Relaxed surfaces of Hf3B4Se (P-6m2)

Miller indices refer to the conventional cell with roughly a = 3.2 Å, c = 10.7 Å. A slab's termination, or an adsorbate's site, needn't be the most stable one. Unless it was free, the lattice is the bulk crystal's, which may come from another functional.

A (0001) slab (8 B, 6 Hf and 2 Se atoms), relaxed in r2SCAN:
16
Lattice="3.226 0 0 0 5.5876 0 0 0 25.6514" pbc="T T F"
Se 1.613 4.57 7.546
Hf 0 0.014 9.399
Hf 1.613 2.816 9.46
B 1.613 0.934 11.081
B 0 1.875 11.113
B 0 3.742 11.097
B 1.613 4.667 11.111
Hf 0 0.007 12.83
Hf 1.613 2.801 12.822
B 0 1.873 14.54
B 1.613 4.669 14.538
B 1.613 0.948 14.555
B 0 3.728 14.571
Hf 0 0.022 16.192
Hf 1.613 2.808 16.252
Se 0 1.776 18.106

A (0001) slab (4 B, 3 Hf and 1 Se atoms), relaxed in r2SCAN with the first 3 atoms held:
8
Lattice="3.226 0 0 -1.613 2.7938 0 0 0 23.6991" pbc="T T F"
B 1.613 0.931 11.109
B 0 1.863 11.114
Hf 0 0 12.826
Se 0 1.863 7.538
Hf 0 0 9.429
B 1.613 0.931 14.551
B 0 1.863 14.56
Hf 0 0 16.199
